Relaxed structures from a DFT study of Mg on Al's site next to Si on Al's site in AlN (P63mc)

They can include metastable forms and reference structures, such as a clean host or a free molecule. Learned potentials proposed many of the starting structures, and made any amorphous part.

A periodic cell (Al148MgN150Si), relaxed in HSEsol:
300
Lattice="15.4668 0 0 -7.7334 13.3947 0 0 0 14.8366" pbc="T T T"
Al 0.005 1.792 0
Al 9.257 1.787 0.002
Al 12.384 1.775 0.005
Al 1.544 4.467 -0.001
Al 4.636 4.47 0.001
Al 10.83 4.468 0.005
Al -3.097 7.137 0.002
Al 3.094 7.135 0.001
Al 9.281 7.143 -0.001
Al 1.574 9.819 0.002
Al 4.629 9.816 0.003
Al 7.735 9.823 0.002
Al -6.197 12.503 0
Si 3.107 12.484 -0.001
Al 6.196 12.52 0.009
N 3.103 12.499 1.779
N -0.002 1.787 1.89
N 3.091 1.787 1.89
N 6.184 1.791 1.892
N 9.285 1.785 1.889
N 12.373 1.781 1.888
N -1.548 4.463 1.889
N 1.545 4.466 1.89
N 4.637 4.468 1.892
N 7.735 4.464 1.887
N 10.829 4.464 1.893
N -3.095 7.14 1.893
N 0 7.146 1.889
N 3.094 7.144 1.891
N 6.186 7.146 1.888
N 9.28 7.143 1.89
N -4.642 9.822 1.889
N -1.55 9.818 1.893
N 1.553 9.823 1.889
N 4.639 9.826 1.886
N 7.731 9.824 1.891
N -6.194 12.503 1.891
N -3.1 12.502 1.892
N 6.186 12.504 1.891
N 0.003 12.501 2.016
Al 1.548 0.894 2.473
Al 4.642 0.891 2.468
Al 7.727 0.888 2.482
Al 10.822 0.902 2.461
Al 13.925 0.897 2.478
Al 0 3.574 2.473
Al 3.093 3.572 2.472
Al 6.185 3.571 2.47
Al 9.28 3.572 2.472
Al 12.373 3.574 2.474
Al 7.733 6.249 2.469
Al -1.547 6.252 2.471
Al 1.545 6.252 2.472
Al 4.64 6.25 2.474
Al 10.826 6.251 2.475
Al -3.094 8.93 2.472
Al -0.004 8.934 2.47
Al 3.092 8.926 2.476
Al 6.189 8.928 2.473
Al 9.281 8.929 2.472
Al -4.64 11.61 2.47
Al -1.546 11.611 2.48
Al 1.529 11.605 2.475
Al 4.651 11.603 2.465
Al 7.736 11.607 2.476
N 10.828 0.879 4.347
N 4.634 11.614 4.348
N 1.544 0.893 4.363
N 4.639 0.894 4.364
N 7.734 0.911 4.378
N 13.92 0.893 4.363
N -0.001 3.572 4.363
N 3.092 3.573 4.363
N 6.185 3.576 4.363
N 9.283 3.572 4.362
N 12.373 3.568 4.362
N -1.546 6.25 4.362
N 10.825 6.25 4.365
N 1.546 6.251 4.363
N 4.64 6.253 4.364
N 7.732 6.251 4.361
N -3.096 8.926 4.364
N 0.003 8.932 4.363
N 3.096 8.927 4.363
N 6.185 8.932 4.362
N 9.277 8.929 4.363
N -4.646 11.608 4.363
N -1.56 11.6 4.379
N 1.575 11.605 4.364
N 7.729 11.609 4.364
Al 0.001 1.787 4.948
Al 3.094 1.786 4.943
Al 6.184 1.79 4.947
Al 9.279 1.787 4.945
Al 12.372 1.784 4.943
Al -1.547 4.465 4.946
Al 1.546 4.466 4.945
Al 4.639 4.466 4.944
Al 7.733 4.464 4.943
Al 10.826 4.465 4.946
Al -3.094 7.143 4.945
Al 0 7.145 4.944
Al 3.093 7.142 4.947
Al 6.187 7.144 4.946
Al 9.279 7.144 4.945
Al -4.641 9.823 4.943
Al -1.55 9.821 4.947
Al 1.55 9.821 4.947
Al 4.638 9.823 4.944
Al 7.733 9.822 4.947
Al -6.188 12.502 4.945
Al -3.097 12.501 4.946
Al 0 12.503 4.91
Al 6.186 12.503 4.944
Al 3.096 12.5 4.964
N -0.002 1.786 6.838
N 3.09 1.788 6.833
N 6.185 1.788 6.838
N 9.285 1.786 6.835
N 12.373 1.785 6.832
N -1.548 4.464 6.836
N 1.545 4.466 6.836
N 4.639 4.466 6.835
N 7.734 4.466 6.834
N 10.827 4.464 6.836
N -3.094 7.142 6.835
N 0 7.143 6.834
N 3.093 7.145 6.838
N 6.187 7.145 6.837
N 9.279 7.144 6.836
N -4.642 9.822 6.834
N -1.547 9.819 6.838
N 1.548 9.822 6.837
N 4.64 9.825 6.833
N 7.732 9.823 6.837
N -6.19 12.502 6.836
N -3.097 12.503 6.837
N 0.003 12.501 6.817
N 3.097 12.503 6.846
N 6.184 12.501 6.834
Al 1.547 0.893 7.418
Al 4.638 0.894 7.414
Al 7.733 0.888 7.41
Al 10.828 0.897 7.421
Al 13.919 0.893 7.419
Al 0 3.573 7.419
Al 3.093 3.572 7.417
Al 6.186 3.573 7.416
Al 9.279 3.572 7.417
Al 12.373 3.572 7.418
Al -1.547 6.251 7.418
Al 1.545 6.251 7.418
Al 4.64 6.251 7.418
Al 7.733 6.25 7.419
Al 10.826 6.251 7.417
Al -3.095 8.929 7.416
Al 0 8.929 7.417
Al 3.093 8.931 7.42
Al 6.186 8.93 7.42
Al 9.28 8.929 7.418
Al -4.641 11.608 7.416
Al -1.544 11.611 7.409
Al 1.539 11.61 7.415
Al 4.643 11.607 7.422
Al 7.733 11.609 7.419
N 1.545 0.893 9.308
N 4.636 0.895 9.301
N 7.735 0.89 9.306
N 10.83 0.896 9.307
N 13.918 0.892 9.313
N -0.001 3.573 9.31
N 3.092 3.573 9.307
N 6.187 3.575 9.305
N 9.279 3.572 9.308
N 12.374 3.57 9.311
N -1.547 6.251 9.309
N 1.546 6.252 9.309
N 4.64 6.252 9.308
N 7.733 6.251 9.31
N 10.826 6.25 9.307
N -3.096 8.929 9.304
N 0.002 8.928 9.306
N 3.095 8.932 9.312
N 6.185 8.931 9.312
N 9.279 8.929 9.309
N -4.643 11.607 9.305
N -1.544 11.611 9.304
N 1.543 11.609 9.307
N 4.644 11.607 9.31
N 7.731 11.61 9.31
Al 0.001 1.787 9.89
Al 3.094 1.786 9.89
Al 6.184 1.786 9.882
Al 9.279 1.786 9.888
Al 12.372 1.786 9.895
Al -1.547 4.466 9.891
Al 1.547 4.466 9.89
Al 4.64 4.464 9.89
Al 7.732 4.463 9.892
Al 10.825 4.465 9.89
Al -3.094 7.145 9.89
Al -0.001 7.145 9.892
Al 3.093 7.143 9.89
Al 6.186 7.143 9.892
Al 9.28 7.143 9.891
Al -4.639 9.823 9.891
Al -1.548 9.823 9.883
Al 1.544 9.824 9.89
Al 4.64 9.823 9.895
Al 7.735 9.822 9.891
Al -6.185 12.502 9.89
Al -3.095 12.503 9.883
Al -0.002 12.501 9.906
Al 3.092 12.502 9.871
Al 6.187 12.502 9.893
N -0.001 1.787 11.781
N 3.09 1.788 11.78
N 6.179 1.79 11.764
N 9.294 1.784 11.778
N 12.369 1.781 11.794
N -1.549 4.463 11.784
N 1.546 4.466 11.781
N 4.638 4.467 11.779
N 7.735 4.462 11.784
N 10.828 4.465 11.779
N -3.095 7.141 11.779
N 0 7.146 11.784
N 3.093 7.144 11.78
N 6.186 7.146 11.784
N 9.28 7.143 11.781
N -4.641 9.823 11.781
N -1.548 9.813 11.765
N 1.549 9.825 11.783
N 4.639 9.831 11.795
N 7.733 9.823 11.782
N -6.192 12.503 11.78
N -3.102 12.506 11.765
N 0.007 12.498 11.807
N 3.102 12.504 11.754
N 6.182 12.501 11.791
Al 10.823 0.877 12.344
Al 4.63 11.619 12.347
Al 1.548 0.894 12.363
Al 4.641 0.891 12.361
Al 7.727 0.91 12.373
Al 13.924 0.896 12.363
Al 0.001 3.574 12.362
Al 3.093 3.572 12.363
Al 6.183 3.569 12.365
Al 9.283 3.569 12.365
Al 12.37 3.573 12.362
Al 4.639 6.25 12.363
Al 7.734 6.249 12.364
Al -1.548 6.253 12.363
Al 1.546 6.252 12.363
Al 10.827 6.251 12.363
Al -3.092 8.929 12.365
Al -0.004 8.936 12.361
Al 3.091 8.926 12.364
Al 6.189 8.931 12.363
Al 9.282 8.929 12.364
Al -4.64 11.611 12.365
Al -1.565 11.599 12.373
Al 1.57 11.612 12.357
Al 7.735 11.608 12.362
N 7.731 1.018 14.214
N -1.651 11.544 14.215
N 1.754 11.599 14.246
N 10.833 0.778 14.283
N 1.542 0.894 14.254
N 4.636 0.894 14.252
N 13.923 0.895 14.254
N -0.002 3.573 14.253
N 3.089 3.575 14.254
N 6.174 3.593 14.253
N 9.304 3.573 14.255
N 12.367 3.553 14.256
N -1.546 6.249 14.255
N 10.826 6.246 14.254
N 1.545 6.253 14.254
N 4.639 6.255 14.253
N 7.734 6.252 14.254
N -3.106 8.906 14.254
N 0.011 8.949 14.254
N 3.105 8.914 14.253
N 6.179 8.945 14.255
N 9.274 8.929 14.254
N -4.67 11.608 14.253
N 7.712 11.609 14.254
N 4.582 11.667 14.286
Al 3.096 1.785 14.835
Al 6.188 1.799 14.83
Al -1.548 4.462 14.835
Al 7.735 4.459 14.83
Al 6.185 7.145 14.834
Al 0 7.154 14.834
Al -4.64 9.823 14.832
Al -1.567 9.824 14.833
Al -3.102 12.489 14.829
Mg -0.006 12.509 14.823
